Relaxed crystal structures

Ti2Sn3O10 (P21), relaxed in r2SCAN:
{"group": "P2_1", "cell": {"a": 4.697, "b": 4.702, "c": 15.555, "beta": 90.04}, "sites": [["Ti", "2a", 0.7488, 0.5365, 0.0461], ["Ti", "2a", 0.7631, 0.518, 0.8587], ["Sn", "2a", 0.7489, 0.5035, 0.2411], ["Sn", "2a", 0.7505, 0.5024, 0.6563], ["Sn", "2a", 0.7499, 0.5024, 0.4485], ["O", "2a", 0.054, 0.8136, 0.0477], ["O", "2a", 0.4411, 0.1992, 0.0478], ["O", "2a", 0.0505, 0.8056, 0.8609], ["O", "2a", 0.4483, 0.2029, 0.8612], ["O", "2a", 0.058, 0.8126, 0.2387], ["O", "2a", 0.4406, 0.1945, 0.2389], ["O", "2a", 0.0562, 0.809, 0.6555], ["O", "2a", 0.4445, 0.1969, 0.6554], ["O", "2a", 0.0557, 0.8088, 0.4478], ["O", "2a", 0.4438, 0.1965, 0.4478]]}
